Relaxed structures from a DFT study of the Σ21 (111) twist grain boundary in fluorite NiSi2

They can include metastable forms and reference structures, such as a clean host or a free molecule. Learned potentials proposed many of the starting structures, and made any amorphous part.

One form of the boundary (56 Ni and 112 Si atoms), relaxed in r2SCAN:
168
Lattice="8.7265 5.0382 0.0025 -8.7265 5.0382 0.0025 0 1.4471 25.5706" pbc="T T T"
Si 0.418 2.193 0.691
Si -3.314 2.891 0.802
Si 6.707 4.323 0.815
Si 2.939 5.015 0.775
Si -0.847 5.772 0.818
Si -4.616 6.478 0.78
Si 1.626 8.613 0.81
Ni -1.613 1.465 1.514
Ni 4.639 3.575 1.532
Ni 0.842 4.354 1.506
Ni -2.948 5.073 1.539
Ni -6.727 5.745 1.509
Ni 3.319 7.174 1.505
Ni -0.418 7.901 1.714
Si 2.5 2.88 2.196
Si 5.02 5.762 2.248
Si -1.248 3.636 2.263
Si -5.027 4.311 2.251
Si 1.276 6.487 2.437
Si -2.486 7.168 2.468
Si -0.037 10.081 2.454
Si -1.631 1.494 3.902
Si 4.608 3.554 3.895
Si 0.853 4.37 3.879
Si -2.965 5.047 3.918
Si -6.719 5.76 3.881
Si 3.347 7.16 3.896
Si -0.421 7.918 4.132
Ni 2.494 2.883 4.393
Ni -1.258 3.679 4.489
Ni -5.055 4.283 4.478
Ni 5.055 5.741 4.474
Ni 1.326 6.509 4.818
Ni -0.071 10.132 4.833
Ni -2.51 7.117 4.852
Si -3.331 2.888 5.241
Si 0.43 2.317 5.342
Si 3.036 4.957 5.336
Si -4.716 6.417 5.343
Si 6.479 4.283 5.558
Si -0.703 5.642 5.565
Si 1.702 8.81 5.564
Si 8.023 5.164 7.22
Si -2.247 6.524 7.227
Si 1.702 7.035 7.221
Si 0.43 3.451 7.443
Si 4.011 4.39 7.442
Si -5.69 5.849 7.449
Si -3.331 2.881 7.544
Ni -2.51 8.728 7.933
Ni -0.071 5.712 7.952
Ni 1.326 9.336 7.967
Ni -1.258 2.089 8.296
Ni -3.672 5.065 8.311
Ni 3.672 6.523 8.307
Ni 2.494 2.885 8.391
Si -0.421 7.927 8.653
Si 0.853 1.399 8.906
Si -5.379 3.646 8.889
Si -1.631 4.274 8.883
Si 2.008 5.046 8.904
Si 5.762 5.759 8.867
Si -4.119 7.253 8.89
Si -0.037 5.763 10.331
Si -2.486 8.677 10.317
Si 1.276 9.357 10.348
Si -1.248 2.132 10.522
Si -3.706 5.044 10.537
Si 3.7 6.495 10.534
Si 2.5 2.888 10.589
Ni -0.418 7.943 11.071
Ni 5.778 5.733 11.246
Ni 0.842 1.414 11.278
Ni -1.613 4.303 11.271
Ni 1.999 5.062 11.276
Ni -4.087 7.231 11.253
Ni 3.319 8.671 11.28
Si -3.314 2.878 11.983
Si 4.111 4.329 12.005
Si -5.788 5.791 12.01
Si -2.02 6.483 11.97
Si 1.626 7.232 11.975
Si -0.847 10.072 11.967
Si 0.418 3.575 12.094
Si -0.418 7.961 13.475
Si 0.847 1.464 13.603
Si -1.626 4.304 13.595
Si 2.02 5.053 13.6
Si 5.788 5.745 13.56
Si -4.111 7.207 13.565
Si 3.314 8.659 13.587
Ni -3.319 2.866 14.29
Ni 4.087 4.305 14.317
Ni -5.778 5.803 14.324
Ni -1.999 6.475 14.294
Ni 1.613 7.234 14.299
Ni -0.842 10.123 14.291
Ni 0.418 3.593 14.499
Si -3.7 5.041 15.036
Si 3.706 6.492 15.033
Si -2.5 8.648 14.981
Si 1.248 9.404 15.048
Si -1.276 2.179 15.222
Si 0.037 5.773 15.239
Si 2.486 2.859 15.253
Si 4.119 4.283 16.679
Si -5.762 5.777 16.703
Si -2.008 6.49 16.666
Si 1.631 7.263 16.687
Si 5.379 7.89 16.681
Si -0.853 10.138 16.664
Si 0.421 3.61 16.917
Ni -2.494 8.651 17.178
Ni -3.672 5.013 17.263
Ni 3.672 6.471 17.258
Ni 1.258 9.447 17.274
Ni -1.326 2.2 17.603
Ni 2.51 2.809 17.637
Ni 0.071 5.824 17.618
Si 3.331 8.656 18.026
Si 5.69 5.687 18.121
Si -4.011 7.147 18.128
Si -0.43 8.085 18.127
Si -1.702 4.502 18.349
Si 2.247 5.013 18.343
Si -8.023 6.372 18.35
Si -1.702 2.726 20.006
Si 0.703 5.894 20.005
Si -6.479 7.253 20.012
Si 4.716 5.12 20.227
Si -3.036 6.579 20.234
Si -0.43 9.22 20.228
Si 3.331 8.649 20.329
Ni 0.071 1.404 20.737
Ni 2.51 4.419 20.718
Ni -1.326 5.028 20.752
Ni -5.055 5.795 21.096
Ni 5.055 7.253 21.092
Ni 1.258 7.857 21.081
Ni -2.494 8.653 21.176
Si 0.421 3.618 21.438
Si -3.347 4.376 21.674
Si 6.719 5.776 21.689
Si 2.965 6.489 21.652
Si -0.853 7.167 21.691
Si -4.608 7.983 21.675
Si 1.631 10.042 21.668
Si 0.037 1.455 23.116
Si 2.486 4.369 23.102
Si -1.276 5.049 23.133
Si -5.02 5.774 23.322
Si 5.027 7.225 23.319
Si 1.248 7.901 23.307
Si -2.5 8.657 23.374
Ni 0.418 3.635 23.856
Ni 2.948 6.463 24.031
Ni -4.639 7.961 24.038
Ni -3.319 4.362 24.065
Ni 6.727 5.791 24.061
Ni -0.842 7.182 24.063
Ni 1.613 10.071 24.056
Si -1.626 2.924 24.76
Si 4.616 5.059 24.79
Si 0.847 5.764 24.752
Si -2.939 6.521 24.795
Si -6.707 7.213 24.755
Si 3.314 8.646 24.767
Si -0.418 9.343 24.879

One form of the boundary (56 Ni and 112 Si atoms), relaxed in r2SCAN:
168
Lattice="8.7265 5.0382 -0.0041 -8.7265 5.0382 -0.0077 -0.8411 -4.3148 25.5352" pbc="T T T"
Si 0.404 2.148 0.83
Si -3.336 2.863 0.75
Si 6.617 4.3 0.762
Si 2.903 5.072 0.807
Si -0.817 5.751 0.766
Si -4.546 6.467 0.78
Si 1.684 8.658 0.792
Ni -1.716 1.414 1.528
Ni -2.876 4.99 1.515
Ni -0.411 7.923 1.472
Ni 4.535 3.602 1.561
Ni 0.835 4.304 1.568
Ni -6.618 5.78 1.577
Ni 3.341 7.245 1.582
Si -2.492 7.183 2.242
Si -0.005 0.002 2.254
Si 1.247 6.488 2.269
Si 2.488 2.883 2.429
Si -1.231 3.554 2.352
Si -4.955 4.354 2.383
Si 4.945 5.754 2.381
Si -1.727 1.407 3.901
Si 4.553 3.594 3.949
Si 0.844 4.312 3.948
Si -2.854 4.99 3.89
Si 3.34 7.269 3.931
Si -0.414 7.914 3.858
Si 2.087 0.736 3.96
Ni -0.038 0 4.479
Ni 1.27 6.513 4.494
Ni -2.478 7.155 4.466
Ni -1.187 3.507 4.648
Ni -4.926 4.421 4.695
Ni 4.879 5.751 4.69
Ni 2.49 2.881 4.784
Si -7.09 3.621 5.281
Si 6.646 4.276 5.276
Si -0.805 5.765 5.272
Si -3.31 2.878 5.445
Si 0.432 1.972 5.574
Si 2.733 5.107 5.579
Si -4.42 6.598 5.576
Si 2.488 2.869 7.131
Si -4.769 1.433 7.267
Si -1.364 2.324 7.274
Si -3.848 4.829 7.251
Si 6.307 3.623 7.473
Si -7.491 4.226 7.477
Si -0.072 5.795 7.469
Ni 0.843 1.467 7.985
Ni 4.53 2.138 7.974
Ni 2.101 4.998 7.979
Ni -2.817 0.762 8.274
Ni -5.402 3.473 8.264
Ni -1.764 4.361 8.264
Ni -0.418 7.905 8.334
Si 2.908 0.666 8.751
Si 0.378 3.61 8.753
Si 4.187 4.323 8.753
Si -0.779 0.021 8.873
Si -2.136 6.497 8.869
Si 1.66 7.122 8.87
Si -3.327 2.866 9.033
Si 0.842 1.442 10.327
Si 4.55 2.15 10.321
Si 2.081 5.008 10.324
Si -2.869 0.749 10.51
Si -5.388 3.529 10.504
Si -1.722 4.322 10.503
Si -0.418 7.904 10.547
Ni 2.917 0.691 11.127
Ni 0.395 3.586 11.128
Ni 4.16 4.32 11.128
Ni -0.775 0.021 11.258
Ni -7.065 2.08 11.255
Ni -2.139 6.498 11.256
Ni -3.326 2.867 11.399
Si 2.49 2.865 11.853
Si 1.286 -0.755 11.96
Si -4.989 1.403 12.039
Si -1.227 2.158 12.04
Si 6.23 3.632 11.961
Si -3.763 5.038 12.04
Si -0.042 5.722 11.959
Si 2.927 0.694 13.49
Si 0.391 3.573 13.49
Si 4.153 4.329 13.491
Si -0.793 0.01 13.571
Si -7.066 2.099 13.569
Si -2.122 6.487 13.57
Si -3.326 2.866 13.677
Ni 2.49 2.865 14.131
Ni 1.303 -0.766 14.274
Ni 6.229 3.651 14.275
Ni -0.061 5.711 14.272
Ni -4.996 1.411 14.402
Ni -1.231 2.145 14.402
Ni -3.753 5.04 14.404
Si -0.418 -2.173 14.983
Si 0.887 1.41 15.028
Si 4.552 2.203 15.027
Si 2.033 4.983 15.02
Si -2.917 0.724 15.206
Si -5.386 3.582 15.209
Si -1.678 4.29 15.204
Si 2.491 2.865 16.497
Si -2.496 -1.39 16.66
Si 1.3 -0.765 16.661
Si -0.057 5.711 16.657
Si -5.023 1.409 16.778
Si -1.214 2.122 16.777
Si -3.743 5.066 16.779
Ni -0.418 -2.173 17.197
Ni 0.928 1.371 17.267
Ni 4.566 2.259 17.266
Ni 1.981 4.97 17.257
Ni -1.679 4.265 17.545
Ni -2.937 0.734 17.551
Ni -5.366 3.594 17.556
Si -0.764 -0.063 18.061
Si 6.655 1.506 18.053
Si -7.143 2.109 18.058
Si 3.012 0.902 18.28
Si 0.529 3.407 18.256
Si 3.933 4.299 18.263
Si -3.324 2.863 18.399
Si 3.584 -0.866 19.954
Si -3.569 0.624 19.952
Si -1.268 3.76 19.956
Si 2.474 2.853 20.085
Si 6.254 2.11 20.25
Si -0.03 -0.033 20.258
Si -7.482 1.456 20.255
Ni -3.326 2.851 20.746
Ni -5.715 -0.019 20.84
Ni 4.09 1.31 20.835
Ni 0.351 2.225 20.882
Ni -2.106 -0.781 21.036
Ni 1.642 -1.424 21.064
Ni -0.797 5.731 21.051
Si -4.176 -1.538 21.599
Si 2.018 0.741 21.64
Si -1.68 1.419 21.582
Si -5.389 2.138 21.582
Si 0.891 4.324 21.63
Si -2.923 4.995 21.57
Si -0.422 -2.183 21.672
Si -5.781 -0.023 23.15
Si 4.119 1.378 23.147
Si -3.324 2.848 23.101
Si 0.396 2.177 23.178
Si 1.656 -1.452 23.288
Si -2.083 -0.756 23.261
Si -0.831 5.73 23.276
Ni -4.177 -1.513 23.948
Ni 5.782 -0.049 23.953
Ni 2.04 0.742 24.015
Ni -1.67 1.428 23.963
Ni -5.371 2.13 23.97
Ni 0.88 4.318 24.002
Ni -0.425 -2.192 24.058
Si -2.52 -2.927 24.738
Si -3.739 0.659 24.723
Si -1.24 3.584 24.7
Si 3.71 -0.735 24.75
Si -0.019 -0.019 24.765
Si -7.453 1.432 24.769
Si 2.5 2.869 24.78

One form of the boundary (56 Ni and 112 Si atoms), relaxed in r2SCAN:
168
Lattice="8.7265 5.0382 -0.0027 -8.7265 5.0382 -0.0023 3.755 -3.5951 25.5693" pbc="T T T"
Si 1.691 3.58 0.691
Si -0.809 0.758 0.779
Si -2.081 4.362 0.811
Si -5.852 5.024 0.776
Si 4.161 6.463 0.802
Si 0.39 7.146 0.817
Si -3.304 7.924 0.817
Ni 3.351 2.133 1.508
Ni -0.387 2.953 1.506
Ni -4.174 3.615 1.506
Ni 5.867 5.054 1.539
Ni 2.076 5.703 1.512
Ni 0.777 9.311 1.532
Ni -1.676 6.488 1.715
Si 1.244 1.434 2.196
Si -2.479 2.198 2.249
Si 2.48 7.886 2.249
Si 3.773 4.302 2.262
Si -3.747 5.728 2.439
Si 0.023 5.068 2.451
Si -1.275 8.646 2.468
Si 3.358 2.115 3.881
Si -0.378 2.94 3.878
Si -4.201 3.599 3.898
Si 5.854 5.083 3.918
Si 2.11 5.705 3.901
Si 0.774 9.349 3.895
Si -1.659 6.484 4.133
Ni 1.25 1.439 4.394
Ni -2.489 2.237 4.474
Ni 3.816 4.289 4.488
Ni 2.443 7.868 4.475
Ni 0.083 5.075 4.827
Ni -3.753 5.675 4.821
Ni 7.42 3.656 4.852
Si 4.167 6.479 5.238
Si -0.811 0.878 5.344
Si 1.79 3.511 5.34
Si -5.954 4.969 5.339
Si 5.242 2.83 5.563
Si -1.948 4.201 5.555
Si 0.469 7.367 5.563
Si 6.775 3.727 7.232
Si -3.483 5.084 7.22
Si 0.469 5.593 7.219
Si 1.792 -0.628 7.446
Si -0.795 2.007 7.447
Si 2.773 2.934 7.438
Si 4.171 6.481 7.538
Ni 4.979 2.245 7.946
Ni -1.298 4.265 7.945
Ni 0.081 7.888 7.958
Ni -4.913 3.627 8.295
Ni 2.446 5.081 8.281
Ni 6.238 5.697 8.31
Ni 1.261 1.434 8.408
Si -1.661 6.473 8.66
Si -0.382 -0.055 8.91
Si 3.375 0.765 8.905
Si -2.871 2.847 8.879
Si 0.785 3.605 8.891
Si 4.528 4.322 8.864
Si 2.109 7.239 8.866
Si 4.998 2.198 10.328
Si 8.745 2.853 10.34
Si -1.258 4.31 10.329
Si -4.958 3.602 10.52
Si 2.481 5.049 10.51
Si 6.252 5.749 10.536
Si 1.271 1.424 10.605
Ni -1.673 6.468 11.082
Ni 4.561 4.319 11.244
Ni 2.063 7.211 11.245
Ni -0.397 -0.062 11.287
Ni 3.406 0.738 11.279
Ni -2.868 2.897 11.269
Ni 0.806 3.612 11.256
Si 1.711 -0.717 12.011
Si -0.82 2.14 12.01
Si 2.915 2.885 11.999
Si 6.634 3.556 11.972
Si 0.38 5.772 11.964
Si 4.162 6.498 11.973
Si -3.278 5.041 12.064
Si 7.032 1.428 13.504
Si -0.408 -0.029 13.594
Si 3.375 0.697 13.603
Si -2.88 2.913 13.596
Si 0.839 3.584 13.568
Si 4.574 4.329 13.558
Si 2.044 7.186 13.557
Ni 1.692 -0.743 14.323
Ni -0.807 2.149 14.323
Ni 2.948 2.856 14.312
Ni 6.622 3.571 14.299
Ni 0.348 5.731 14.289
Ni 4.152 6.531 14.281
Ni 5.427 0.001 14.486
Si -2.497 0.72 15.031
Si 8.712 2.867 15.047
Si 2.483 5.044 14.963
Si 1.273 1.42 15.058
Si 5.012 2.159 15.238
Si -4.99 3.616 15.227
Si -1.243 4.271 15.24
Si 1.645 -0.77 16.702
Si -0.774 2.147 16.703
Si 2.969 2.864 16.677
Si 6.626 3.622 16.689
Si 0.38 5.704 16.663
Si 4.137 6.524 16.657
Si 5.416 -0.005 16.908
Ni 2.494 5.035 17.159
Ni -2.484 0.772 17.258
Ni 1.308 1.388 17.286
Ni 8.667 2.842 17.273
Ni 3.674 -1.419 17.609
Ni 5.052 2.204 17.623
Ni -1.224 4.224 17.622
Si -0.416 -0.012 18.029
Si 0.981 3.535 18.129
Si 4.549 4.462 18.121
Si 1.962 7.097 18.121
Si 3.286 0.876 18.348
Si 7.237 1.385 18.348
Si -3.021 2.742 18.336
Si 3.285 -0.898 20.005
Si 5.703 2.268 20.012
Si -1.488 3.639 20.005
Si 9.708 1.5 20.228
Si 1.964 2.958 20.228
Si 4.566 5.591 20.224
Si -0.413 -0.011 20.329
Ni 7.508 0.794 20.746
Ni 3.671 1.393 20.74
Ni -3.665 2.813 20.716
Ni 1.311 -1.399 21.092
Ni -0.061 2.18 21.08
Ni 6.243 4.232 21.093
Ni 2.505 5.03 21.174
Si 5.414 -0.016 21.434
Si -2.099 1.386 21.65
Si 2.981 -2.881 21.672
Si 1.644 0.763 21.667
Si 7.955 2.87 21.669
Si 4.133 3.529 21.689
Si 0.396 4.353 21.686
Si 5.029 -2.177 23.1
Si 7.501 0.741 23.129
Si 3.731 1.4 23.117
Si 1.275 -1.417 23.319
Si -0.018 2.167 23.305
Si 6.233 4.271 23.319
Si 2.511 5.035 23.371
Ni 5.43 -0.019 23.853
Ni 2.978 -2.842 24.035
Ni -2.113 1.415 24.029
Ni 1.678 0.766 24.055
Ni 7.928 2.854 24.061
Ni 4.141 3.515 24.062
Ni 0.404 4.336 24.06
Si 7.059 -1.455 24.75
Si 3.364 -0.677 24.75
Si -0.406 0.006 24.766
Si 9.606 1.444 24.792
Si 5.836 2.107 24.756
Si 4.564 5.711 24.788
Si 2.063 2.888 24.877

One form of the boundary (63 Ni and 126 Si atoms), relaxed in r2SCAN:
189
Lattice="8.7265 5.0382 -0.006 -8.7265 5.0382 0.0028 -4.7867 -0.612 28.5245" pbc="T T T"
Ni 0 0 0
Ni -5.003 4.32 0.018
Ni 1.222 6.494 0.016
Ni -2.553 7.177 0.012
Si -3.317 2.891 0.75
Si 2.915 5.049 0.749
Si 0.454 2.158 0.757
Si 6.641 4.303 0.767
Si -0.851 5.752 0.767
Si 1.652 8.645 0.792
Si -4.584 6.468 0.85
Si 2.541 2.882 2.336
Si -1.217 3.589 2.315
Si -8.736 5.024 2.33
Si 4.995 5.779 2.313
Si 1.241 6.482 2.343
Si -5.015 4.342 2.36
Si -2.518 7.163 2.358
Ni 2.936 5.057 3.044
Ni 0.489 2.144 3.07
Ni -3.322 2.937 3.057
Ni 6.614 4.28 3.077
Ni -0.831 5.728 3.075
Ni 1.629 8.641 3.108
Ni -4.583 6.464 3.24
Si -1.65 1.446 3.704
Si 3.319 7.223 3.845
Si 0.867 4.33 3.862
Si -0.43 7.881 3.893
Si 4.542 3.606 3.967
Si -2.869 5.066 3.994
Si -6.652 5.693 4.025
Si 0.475 2.138 5.429
Si -3.303 2.945 5.419
Si 6.598 4.324 5.419
Si 2.938 5.097 5.387
Si -7.13 3.505 5.524
Si -0.757 5.728 5.477
Si -4.601 6.467 5.637
Ni -1.633 1.475 5.888
Ni 0.953 4.3 6.109
Ni 3.36 7.233 6.08
Ni -0.53 7.874 6.15
Ni 4.493 3.651 6.321
Ni -2.859 5.08 6.343
Ni -6.683 5.647 6.379
Si -1.137 3.539 6.85
Si -8.896 5.006 6.884
Si 5.084 5.901 6.851
Si 2.322 2.788 7.101
Si -4.885 4.199 7.101
Si -2.517 7.371 7.099
Si 2.126 5.918 7.621
Si 0.223 7.022 8.2
Si 3.79 3.732 8.708
Si -6.492 5.124 8.728
Si -2.607 5.616 8.704
Si -3.801 2.049 8.933
Si -0.216 2.998 8.961
Si -1.274 9.562 8.958
Ni 1.984 2.287 9.471
Ni -4.341 4.286 9.459
Ni -2.938 7.931 9.472
Ni -0.611 5.195 9.692
Ni 3.229 5.695 9.68
Ni -7.991 3.708 9.753
Ni -1.755 1.532 9.917
Si -4.674 6.505 10.177
Si -5.979 2.832 10.306
Si 1.475 4.424 10.34
Si -2.229 3.69 10.38
Si 5.323 5.047 10.387
Si -8.372 5.874 10.401
Si -0.912 7.31 10.421
Si 1.977 2.269 11.819
Si -4.315 4.324 11.809
Si -3.005 7.944 11.829
Si -0.548 5.131 11.94
Si 3.174 5.779 11.936
Si -7.984 3.669 11.986
Si -1.772 1.488 12.1
Ni -4.676 6.509 12.571
Ni -5.918 2.904 12.73
Ni -2.22 3.678 12.734
Ni 1.492 4.358 12.74
Ni 5.261 5.023 12.73
Ni -8.363 5.865 12.761
Ni -0.955 7.292 12.758
Si 3.579 3.606 13.44
Si -3.855 2.186 13.463
Si -10.062 4.406 13.486
Si -6.306 5.088 13.459
Si -2.612 5.825 13.458
Si 1.119 6.529 13.477
Si -0.137 2.95 13.563
Si -5.92 2.927 15.045
Si 5.261 5.05 15.036
Si -4.664 6.506 14.959
Si -2.189 3.631 15.064
Si 1.505 4.368 15.062
Si -8.38 5.85 15.082
Si -0.946 7.269 15.059
Ni -3.846 2.163 15.764
Ni 3.562 3.591 15.761
Ni -10.062 4.433 15.792
Ni -6.293 5.097 15.782
Ni -2.581 5.777 15.788
Ni 1.117 6.551 15.791
Ni -0.125 2.946 15.951
Si -3.029 7.968 16.422
Si 3.183 5.786 16.536
Si -7.975 3.676 16.586
Si -4.253 4.325 16.582
Si -1.796 1.511 16.693
Si -0.486 5.131 16.712
Si -6.778 7.187 16.703
Si -3.889 2.146 18.101
Si 3.571 3.581 18.121
Si -10.124 4.409 18.135
Si -2.572 5.766 18.141
Si -6.276 5.031 18.182
Si 1.178 6.623 18.216
Si -0.128 2.95 18.345
Ni -3.046 7.924 18.605
Ni -8.031 3.761 18.842
Ni -4.19 4.261 18.83
Ni 3.19 5.747 18.769
Ni -1.863 1.525 19.05
Ni -0.46 5.17 19.063
Ni -6.785 7.168 19.051
Si -3.527 -0.107 19.563
Si -4.585 6.457 19.561
Si -1.001 7.406 19.589
Si -2.194 3.839 19.818
Si 1.691 4.331 19.793
Si -8.591 5.723 19.814
Si -5.024 2.433 20.322
Si -6.928 3.537 20.901
Si -2.285 2.084 21.423
Si 0.084 5.256 21.421
Si -7.123 6.667 21.421
Si 4.095 4.45 21.638
Si -9.885 3.554 21.671
Si -3.664 5.916 21.672
Ni 1.882 3.808 22.143
Ni -1.942 4.376 22.179
Ni -9.294 5.805 22.201
Ni -4.272 1.581 22.372
Ni -8.161 2.223 22.442
Ni -5.754 5.156 22.413
Ni -3.168 7.98 22.634
Si -0.2 2.989 22.885
Si -4.044 3.728 23.045
Si 2.328 5.95 22.998
Si -7.739 4.359 23.135
Si -11.399 5.132 23.102
Si -1.498 6.51 23.103
Si -5.276 7.317 23.093
Si 1.851 3.763 24.497
Si -1.932 4.389 24.528
Si -4.371 1.575 24.629
Si -9.343 5.85 24.555
Si -8.12 2.232 24.677
Si -5.668 5.125 24.66
Si -3.151 8.01 24.818
Ni -0.218 2.991 25.282
Ni -6.43 0.815 25.414
Ni -3.97 3.728 25.446
Ni -11.416 5.176 25.445
Ni -7.737 4.399 25.478
Ni -1.479 6.518 25.465
Ni -5.29 7.311 25.451
Si -2.283 2.293 26.164
Si -6.043 2.974 26.179
Si -9.796 3.677 26.209
Si 3.935 4.432 26.192
Si 0.214 5.113 26.162
Si -3.584 5.867 26.207
Si -7.342 6.573 26.186
Si -6.454 0.811 27.73
Si -0.217 2.987 27.672
Si -3.95 3.704 27.755
Si -7.716 4.407 27.773
Si -11.442 5.152 27.755
Si -1.484 6.565 27.772
Si -5.255 7.297 27.765
Ni -2.248 2.278 28.51
Ni -6.023 2.962 28.506
Ni 0.202 5.135 28.504
